Relaxed structures: amorphous Ge30Sb16Se54

A learned potential made each cell by melting and quenching, and DFT then relaxed it at 0 K.

A cell of the glass, with its volume free (Ge30Sb16Se54), relaxed in r2SCAN+rVV10:
100
Lattice="14.125 0 0 0 14.125 0 0 0 14.125" pbc="T T T"
Se 2.344 1.835 0.015
Se 13.226 11.196 0.426
Ge 4.82 9.74 0.695
Sb 7.921 13.238 0.746
Se 9.156 4.872 0.839
Se 3.989 7.451 0.821
Se 7.136 10.198 0.857
Ge 0.149 3.54 0.994
Se 9.298 1.338 1.342
Sb 0.029 6.424 1.434
Se 4.86 3.782 1.53
Ge 11.028 9.132 1.857
Se 9.757 11.921 2.212
Sb 6.254 5.926 2.294
Se 11.722 6.724 2.303
Sb 12.14 0.236 2.366
Se 6.079 13.572 2.53
Se 12.539 2.782 2.641
Ge 14.055 11.239 2.705
Sb 3.824 11.108 2.828
Se 8.929 8.347 3.033
Se 1.654 9.667 3.066
Ge 7.018 1.743 3.234
Se 0.45 13.462 3.258
Ge 7.739 10.575 3.362
Ge 3.967 3.815 3.767
Se 5.227 9.16 3.983
Se 12.378 10.133 4.019
Se 1.627 3.513 4.064
Se 7.9 4.668 4.067
Sb 0.929 6.08 4.162
Se 4.385 6.115 4.225
Ge 10.836 12.131 4.641
Ge 3.837 0.049 4.701
Sb 10.362 2.751 4.846
Se 8.671 0.696 4.965
Se 5.118 2.227 5.153
Ge 9.956 8.313 5.319
Sb 12.543 5.113 5.352
Se 12.352 1.173 5.815
Se 9.395 10.678 5.971
Se 5.643 12.952 6.028
Ge 7.257 5.221 6.305
Se 2.18 0.764 6.506
Ge 5.955 9.337 6.469
Se 7.834 7.574 6.563
Sb 0.72 12.811 6.704
Sb 0 3.364 7.044
Sb 4.558 5.396 7.138
Ge 7.893 1.445 7.283
Se 9.022 3.82 7.341
Se 11.754 6.583 7.361
Se 4.289 7.897 7.591
Se 0.238 9.286 7.898
Se 2.599 11.479 7.93
Ge 4.442 12.984 8.021
Ge 11.846 0.922 8.136
Se 1.272 5.455 8.218
Ge 13.734 7.072 8.528
Se 9.697 0.141 8.582
Se 12.173 3.154 8.906
Se 13.492 13.461 9.001
Se 4.412 0.986 9.115
Ge 8.054 11.31 9.28
Se 4.608 4.894 9.838
Se 7.765 8.821 9.755
Se 5.548 11.764 9.82
Se 11.3 10.649 9.861
Se 1.562 2.419 10.112
Ge 13.58 9.791 10.083
Ge 7.039 5.652 10.249
Sb 10.257 8.189 10.301
Ge 1.639 14.059 10.419
Sb 6.527 0.123 10.463
Se 7.266 3.038 10.62
Ge 2.933 6.601 10.701
Se 13.394 7.554 10.91
Se 10.237 5.179 11.121
Sb 14.005 4.121 11.189
Se 0.895 11.18 11.26
Sb 9.84 2.657 11.431
Se 8.423 11.803 11.766
Ge 3.336 2.882 12.075
Se 11.499 13.816 12.313
Ge 7.505 9.289 12.4
Se 4.702 9.793 12.377
Ge 10.842 11.462 12.394
Se 2.06 5.069 12.572
Se 6.752 6.391 12.621
Ge 4.531 7.339 12.555
Se 5.64 0.401 12.86
Ge 6.07 2.9 12.952
Se 10.148 8.374 12.981
Ge 1.312 14.099 13.032
Se 12.82 2.878 13.121
Sb 11.078 5.905 13.549
Ge 1.344 10.242 13.545
Ge 8.518 2.887 13.773
Se 2.644 12.305 13.976
Ge 13.155 13.697 14.037

A cell of the glass, with its volume free (Ge30Sb16Se54), relaxed in r2SCAN+rVV10:
100
Lattice="14.2342 0 0 0 14.2342 0 0 0 14.2342" pbc="T T T"
Ge 0.025 6.107 0.145
Se 6.359 8.216 0.214
Se 12.764 9.089 0.222
Se 4.767 11.811 0.152
Ge 5.478 14.069 0.359
Se 2.568 9.127 0.494
Ge 2.45 11.469 0.828
Se 12.284 0.033 0.916
Se 9.055 2.65 0.927
Se 1.831 1.785 1.249
Ge 12.087 6.81 1.281
Sb 7.341 10.211 1.546
Ge 5.258 6.614 1.7
Se 9.649 8.787 1.695
Se 1.727 5.565 1.789
Ge 0.635 14.007 2.048
Se 12.605 3.74 2.091
Se 5.528 0.971 2.456
Ge 0.863 3.439 2.596
Se 7.111 5.363 2.553
Se 9.104 13.332 2.648
Ge 12 1.481 2.8
Se 2.37 12.345 2.989
Se 12.305 11.11 3.217
Sb 9.324 1.642 3.262
Ge 8.274 7.25 3.541
Ge 4.05 7.236 3.835
Ge 10.603 9.568 3.8
Se 2.336 8.827 4.028
Se 10.255 5.752 4.085
Sb 5.517 13.268 4.234
Se 13.79 0.91 4.299
Sb 13.974 6.747 4.675
Se 3.566 5.073 4.77
Ge 9.138 12.772 4.943
Ge 0.968 2.974 5.075
Se 5.732 8.326 5.127
Se 8.78 10.444 5.091
Ge 11.551 7.806 5.338
Ge 12.58 11.745 5.484
Se 3.65 0.115 5.74
Se 13.411 4.517 5.908
Se 0.58 12.156 5.933
Se 7.404 14.006 5.965
Se 11.084 13.53 6.095
Ge 8.974 5.753 6.158
Sb 1.642 7.849 6.493
Se 5.929 3.131 6.589
Ge 6.545 6.587 6.585
Se 9.646 3.528 6.827
Se 12.254 9.92 6.987
Ge 4.398 5.163 7.121
Se 10.18 7.463 7.296
Ge 1.054 0.582 7.441
Ge 0.475 10.133 7.409
Ge 4.408 1.469 7.583
Se 6.664 10.749 7.614
Se 13.061 1.883 7.924
Se 2.446 2.604 8.204
Ge 6.852 8.506 8.259
Sb 7.778 2.995 8.51
Sb 4.175 10.807 8.827
Se 4.425 8.095 8.988
Sb 12.845 5.823 9.11
Se 5.482 0.176 9.245
Se 0.557 7.39 9.203
Sb 11.076 0.979 9.339
Se 1.795 13.363 9.368
Se 8.015 5.357 9.552
Ge 0.274 11.387 9.664
Se 9.006 12.432 9.905
Sb 13.815 3.302 10.263
Se 4.645 3.699 10.274
Se 8.085 8.55 10.405
Se 11.197 3.211 10.693
Se 11.957 9.928 10.699
Se 2.212 10.357 10.876
Ge 7.656 10.828 11.042
Se 12.468 13.768 10.993
Ge 6.145 5.383 11.088
Se 5.362 11.322 11.083
Ge 10.936 11.958 11.217
Sb 6.067 1.784 11.353
Sb 5.073 7.822 11.589
Se 12.282 6.717 11.698
Ge 2.724 12.727 11.784
Se 3.041 6.294 12.342
Ge 10.946 8.862 12.679
Se 0.113 3.989 13.049
Sb 0.693 8.323 13.038
Se 4.22 1.25 13.118
Se 6.742 4.553 13.212
Sb 10.593 5.705 13.438
Sb 10.697 1.31 13.545
Ge 8.082 11.432 13.457
Se 10.455 11.688 13.564
Se 7.641 13.812 13.592
Se 0.912 12.587 13.664
Ge 12.128 3.552 13.875
Sb 4.182 4.809 14.208

A cell of the glass, with its volume free (Ge30Sb16Se54), relaxed in r2SCAN+rVV10:
100
Lattice="14.2029 0 0 0 14.2029 0 0 0 14.2029" pbc="T T T"
Sb 9 1.011 0.208
Se 5.18 13.467 0.326
Se 12.125 10.549 0.37
Ge 2.866 0.58 0.504
Se 12.013 0.202 0.69
Se 8.717 12.611 0.782
Sb 6.392 6.303 1.289
Ge 3.796 11.529 1.278
Ge 11.016 12.373 1.404
Se 3.395 3.952 1.48
Sb 0.706 3.775 1.59
Se 14.03 7.548 1.587
Se 5.263 9.49 1.597
Sb 1.435 9.61 1.848
Se 8.731 5.448 1.895
Se 11.736 3.502 2.121
Se 7.449 1.903 2.186
Se 0.262 11.939 2.323
Ge 5.974 0.085 2.434
Se 9.055 9.15 2.594
Ge 12.556 1.351 2.735
Se 0.755 1.458 2.867
Ge 6.922 9.959 3.163
Ge 4.011 3.1 3.636
Sb 0.532 6.008 3.584
Se 4.069 0.694 3.723
Se 11.302 11.95 3.724
Ge 6.983 12.388 3.684
Se 3.014 6.865 3.853
Ge 8.813 7.018 3.918
Se 11.419 6.472 4.22
Ge 10.571 3.946 4.351
Ge 2.685 9.273 4.638
Ge 9.209 12.684 4.667
Sb 5.964 4.561 4.779
Se 0.15 9.448 5.088
Sb 12.07 0.462 5.21
Se 2.182 3.425 5.176
Se 6.2 8.843 5.158
Se 9.504 0.747 5.307
Se 1.201 13.3 5.739
Se 12.492 3.004 5.757
Se 5.784 12.578 5.787
Sb 3.565 5.324 6.339
Ge 13.634 11.603 6.334
Se 6.661 2.735 6.444
Ge 6.961 10.645 6.494
Se 9.268 11.157 6.517
Ge 11.684 6.561 6.603
Se 14.033 5.84 6.957
Se 3.032 8.54 7.293
Ge 0.463 8.563 7.54
Sb 2.995 11.203 7.492
Sb 1.077 0.909 7.624
Se 10.038 5.201 7.57
Se 11.443 8.693 7.602
Ge 4.641 3.088 7.756
Se 3.715 0.759 7.993
Ge 11.674 3.496 8.345
Se 6.335 9.674 8.531
Se 0.604 11.075 8.565
Se 12.225 13.337 8.617
Se 7.264 13.555 9.02
Se 9.721 2.111 9.093
Se 1.729 3.811 9.252
Ge 0.197 5.645 9.353
Ge 7.288 4.732 9.783
Ge 11.213 7.734 9.826
Ge 6.043 11.63 9.8
Se 3.68 11.779 9.988
Ge 11.244 0.679 10.131
Se 5.472 2.928 10.054
Sb 0.208 13.71 10.063
Se 5.427 6.339 10.224
Se 1.465 7.522 10.193
Se 8.811 7.884 10.2
Ge 4.543 0.558 10.521
Sb 12.307 5.497 10.964
Se 12.293 9.629 10.974
Se 13.144 1.673 11.073
Ge 8.002 13.508 11.293
Ge 2.368 3.877 11.578
Se 10.307 13.434 11.821
Se 7.03 11.433 11.94
Se 2.6 1.457 12.009
Ge 4.335 5.344 12.105
Ge 4.894 8.681 12.147
Se 8.206 4.497 12.229
Sb 14.075 7.481 12.26
Ge 8.64 6.888 12.36
Se 7.128 1.134 12.478
Se 0.475 4.673 12.77
Sb 10.414 9.793 12.798
Se 3.676 10.796 13.115
Se 3.436 7.147 13.392
Ge 1.273 10.263 13.35
Se 10.652 7.275 13.565
Sb 6.012 4.026 13.732
Se 7.07 8.161 13.667
Sb 0.837 12.876 14.118

A cell of the glass, with its volume free (Ge30Sb16Se54), relaxed in r2SCAN+rVV10:
100
Lattice="14.1483 0 0 0 14.1483 0 0 0 14.1483" pbc="T T T"
Ge 13.711 8.535 0.021
Se 12.824 2.046 0.419
Ge 8.785 2.5 0.485
Se 7.027 9.681 0.469
Se 12.41 10.498 0.497
Sb 0.053 12.381 0.473
Se 5.55 2.573 0.748
Se 2.215 4.61 0.919
Se 8.32 0.052 1.091
Ge 3.21 2.42 1.137
Ge 3.925 6.323 1.312
Sb 9.657 6.813 1.284
Se 3.047 8.529 1.387
Se 4.806 12.817 1.604
Sb 12.098 5.428 1.887
Ge 6.162 0.592 1.976
Se 13.881 7.323 2.104
Se 9.962 2.941 2.76
Se 1.414 11.435 2.783
Sb 8.258 4.949 3.046
Sb 0.775 0.381 3.255
Se 3.159 1.508 3.35
Sb 9.779 8.728 3.394
Se 4.524 6.542 3.619
Se 14.003 2.829 3.753
Se 7.689 11.684 3.794
Se 12.065 12.936 3.8
Ge 9.183 0.514 3.876
Ge 6.69 9.27 3.955
Ge 13.6 11.042 4.032
Se 6.768 1.097 4.244
Se 12.012 5.518 4.488
Sb 12.47 8.619 4.543
Ge 5.3 12.566 4.487
Sb 5.075 4.229 4.654
Se 4.371 10.131 4.688
Sb 1.007 5.468 5.214
Sb 9.433 6.485 5.242
Sb 12.285 2.972 5.698
Ge 0.96 13.795 5.857
Ge 6.918 5.571 6.248
Ge 11.698 13.256 6.22
Se 9.704 0.43 6.316
Se 1.127 7.87 6.309
Se 0.432 11.422 6.271
Sb 8.509 11.436 6.312
Se 3.17 4.465 6.493
Se 7.442 9.008 6.469
Se 8.297 3.586 6.738
Se 11.198 9.56 6.683
Se 3.147 14.101 6.717
Se 6.161 12.449 7.042
Se 13.381 0.738 7.105
Ge 5.136 10.046 7.08
Se 13.874 4.396 7.219
Ge 3.377 6.859 7.496
Ge 12.428 11.399 7.803
Se 5.432 2.284 7.939
Se 6.003 6.117 8.504
Ge 9.405 4.236 8.742
Ge 0.26 7.536 8.749
Sb 3.219 12.252 8.676
Se 10.376 6.395 8.886
Se 11.229 2.765 9.021
Se 1.989 5.81 9.254
Se 10.182 13.275 9.364
Sb 3.368 1.813 9.493
Ge 5.952 3.96 9.539
Sb 7.438 13.914 9.547
Ge 8.599 8.069 9.666
Se 1.031 12.992 9.748
Se 1.94 9.23 9.846
Ge 12.369 4.602 10.243
Se 10.688 9.506 10.449
Se 4.546 13.744 10.414
Se 7.22 11.433 10.467
Se 8.031 3.714 10.606
Ge 9.572 11.574 10.817
Ge 0.302 10.974 11.002
Se 4.32 3.583 11.188
Se 0.293 3.152 11.327
Se 5.053 8.891 11.304
Ge 2.967 7.451 11.428
Se 7.566 0.843 11.946
Se 8.446 7.046 12.021
Se 13.143 13.484 12.182
Se 10.964 4.352 12.461
Se 12.431 7.304 12.569
Ge 0.136 1.291 12.789
Sb 10.745 1.711 12.843
Ge 10.282 8.69 12.931
Ge 6.421 8.05 13.016
Se 1.919 11.232 13.076
Se 9.834 12.104 13.109
Ge 7.567 12.955 13.191
Ge 1.919 8.807 13.41
Ge 13.294 4.415 13.482
Se 2.317 0.791 13.681
Ge 5.518 11.478 13.677
Se 5.702 5.926 13.912

A cell of the glass, with its volume free (Ge30Sb16Se54), relaxed in r2SCAN+rVV10:
100
Lattice="14.1344 0 0 0 14.1344 0 0 0 14.1344" pbc="T T T"
Sb 7.659 9.757 0.115
Sb 2.86 2.076 0.266
Sb 13.316 4.621 0.325
Ge 9.626 5.102 0.267
Ge 3.82 5.696 0.443
Se 1.838 11.643 0.72
Se 8.199 0.827 1.092
Se 14.007 8.011 1.291
Sb 11.39 1.104 1.356
Se 13.737 2.344 1.543
Sb 11.658 10.948 1.483
Ge 4.119 9.54 1.587
Ge 0.088 10.37 1.798
Se 6.419 8.29 1.943
Se 8.25 11.611 1.919
Se 4.913 2.63 1.961
Se 1.985 4.874 1.957
Ge 5.587 4.895 2.171
Se 10.06 4.745 2.571
Se 12.349 13.145 2.649
Ge 1.15 6.884 2.912
Ge 2.298 12.233 3.001
Ge 8.185 1.835 3.289
Ge 7.802 4.288 3.315
Se 9.638 8.094 3.261
Se 4.55 11.558 3.272
Se 2.416 0.4 3.48
Sb 7.854 9.876 3.824
Se 3.012 7.998 3.88
Se 6.537 0.221 4.009
Ge 10.489 1.191 3.987
Sb 11.649 9.533 4.042
Se 0.745 10.791 4.098
Sb 14.121 1.145 4.364
Se 13.485 6.347 4.389
Sb 4.229 5.715 4.456
Se 11.621 2.968 5.148
Se 1.51 3.13 5.313
Se 6.219 7.156 5.423
Se 10.027 11.062 5.432
Ge 7.824 5.363 5.611
Ge 5.406 11.414 5.773
Ge 10.025 13.546 5.795
Ge 0.343 5.049 6.091
Ge 6.066 0.978 6.156
Se 4.971 3.107 6.336
Se 9.904 6.203 6.31
Se 0.325 13.678 6.461
Se 3.674 9.9 6.831
Se 4.464 13.511 6.957
Ge 10.486 3.882 7.198
Ge 12.197 13.689 7.227
Se 2 6.191 7.3
Se 8.115 0.918 7.4
Ge 6.7 4.259 7.575
Se 12.808 4.824 7.862
Sb 2.008 1.829 8.015
Se 7.214 10.555 7.994
Se 12.699 9.973 8.453
Sb 9.045 8.803 8.62
Ge 2.16 11.04 8.64
Ge 13.68 2.657 8.731
Se 11.711 1.336 8.855
Ge 5.154 9.525 8.872
Se 5.563 5.754 9.093
Sb 2.742 4.491 9.185
Ge 12.113 12.195 9.181
Se 9.717 12.442 9.217
Ge 5.993 13.132 9.196
Sb 7.595 2.542 9.393
Se 1.891 8.734 9.774
Ge 7.471 7.026 9.928
Se 1.573 0.074 9.994
Se 5.232 1.524 10.055
Se 4.194 11.622 10.124
Ge 13.776 9.102 10.378
Se 9.356 5.604 10.512
Se 12.834 6.956 10.955
Se 9.825 9.54 11.03
Se 13.654 3.162 11.104
Sb 9.513 14.107 11.259
Sb 1.082 5.194 11.736
Ge 10.509 7.361 11.653
Ge 12.669 12.434 11.668
Sb 4.518 8.902 11.912
Ge 1.199 1.324 11.995
Se 7.215 13.079 11.958
Se 6.643 7.421 12.205
Se 13.839 10.461 12.315
Ge 6.02 1.045 12.425
Se 3.589 4.042 12.722
Se 10.587 12.412 12.911
Se 13.563 0.013 13.021
Ge 8.182 2.261 13.235
Se 11.132 3.768 13.163
Se 4.1 0.008 13.436
Se 2.834 7.646 13.562
Se 5.303 10.815 13.628
Se 7.39 4.512 13.809
Se 10.244 7.397 14.033

A cell of the glass, with its volume free (Ge30Sb16Se54), relaxed in r2SCAN+rVV10:
100
Lattice="14.2053 0 0 0 14.2053 0 0 0 14.2053" pbc="T T T"
Ge 3.939 13.996 0.004
Ge 12.946 0.265 0.531
Se 3.452 4.766 0.542
Sb 4.912 10.226 0.468
Ge 10.56 1.163 0.786
Sb 12.165 8.921 0.853
Ge 13.069 4.123 0.958
Ge 4.585 6.798 1.097
Se 0.422 1.944 1.318
Se 7.684 2.904 1.251
Se 9.779 11.969 1.311
Se 10.502 6.136 1.412
Ge 0.994 7.394 1.836
Se 3.912 1.201 1.879
Sb 13.309 12.19 1.892
Se 6.683 6.742 2.096
Se 1.698 12.025 2.193
Se 3.178 8.083 2.55
Se 11.512 2.775 2.641
Sb 9.313 4.231 2.761
Sb 10.283 9.991 2.849
Se 0.137 5.352 2.923
Se 13.678 8.843 2.939
Ge 9.101 13.796 2.864
Se 6.966 10.403 3.181
Ge 5.608 0.247 3.424
Sb 2.124 3.759 3.755
Se 11.264 13.891 4.103
Sb 6.164 8.208 4.392
Se 4.103 12.63 4.41
Ge 7.885 12.189 4.614
Ge 11.4 11.636 4.826
Se 4.798 1.96 5.088
Se 3.052 5.712 5.162
Se 8.606 7.976 5.23
Ge 2.022 14.069 5.157
Se 0.28 2.964 5.387
Se 1.254 11.672 5.539
Se 6.784 4.614 5.653
Ge 5.836 12.061 5.986
Se 8.424 1.202 6.059
Se 11.902 7.774 6.232
Se 9.471 11.443 6.403
Ge 13.308 11.543 6.499
Se 11.293 3.97 6.63
Se 1.556 8.469 6.722
Ge 6.19 1.312 6.899
Se 5.449 9.909 6.858
Sb 8.507 6.063 6.959
Ge 13.459 9.216 7.29
Se 11.698 0.563 7.381
Ge 1.512 2.664 7.401
Ge 3.003 4.798 7.361
Se 2.196 0.406 7.618
Ge 5.476 4.685 7.666
Sb 12.726 5.793 7.743
Ge 3.061 10.375 7.815
Se 5.862 13.402 7.981
Sb 9.206 13.827 7.997
Ge 2.148 6.954 8.555
Ge 11.807 2.693 8.742
Se 6.558 6.546 8.661
Se 5.675 2.604 8.816
Sb 13.255 13.086 8.754
Se 0.021 3.05 9.191
Se 9.835 8.563 9.448
Se 3.871 8.404 9.51
Ge 13.441 9.093 9.739
Se 9.063 2.135 9.772
Sb 10.495 5.944 9.784
Se 11.217 11.964 9.938
Se 0.82 10.907 10.024
Se 0.465 7.053 10.282
Se 4.015 11.772 10.942
Se 4.287 4.662 11.012
Ge 10.988 1.193 11.134
Se 7.745 11.204 11.145
Sb 7.726 8.61 11.157
Ge 11.442 9.76 11.172
Sb 2.549 9.6 11.503
Sb 7.481 1.132 11.626
Se 11.734 6.377 12.036
Se 3.307 1.413 12.447
Se 0.471 4.1 12.496
Se 7.861 5.348 12.496
Ge 5.808 11.475 12.51
Se 9.452 13.898 12.462
Se 14.025 0.048 12.552
Ge 2.427 5.764 12.561
Ge 4.995 3.46 12.909
Se 10.84 2.959 13.121
Ge 1.071 1.965 13.165
Ge 8.434 3.129 13.189
Se 4.765 8.04 13.215
Ge 9.738 6.508 13.384
Se 8.997 8.76 13.423
Se 0.664 7.495 13.784
Se 13.103 10.993 13.801
Se 6.242 13.491 13.837
Sb 2.41 11.783 13.971
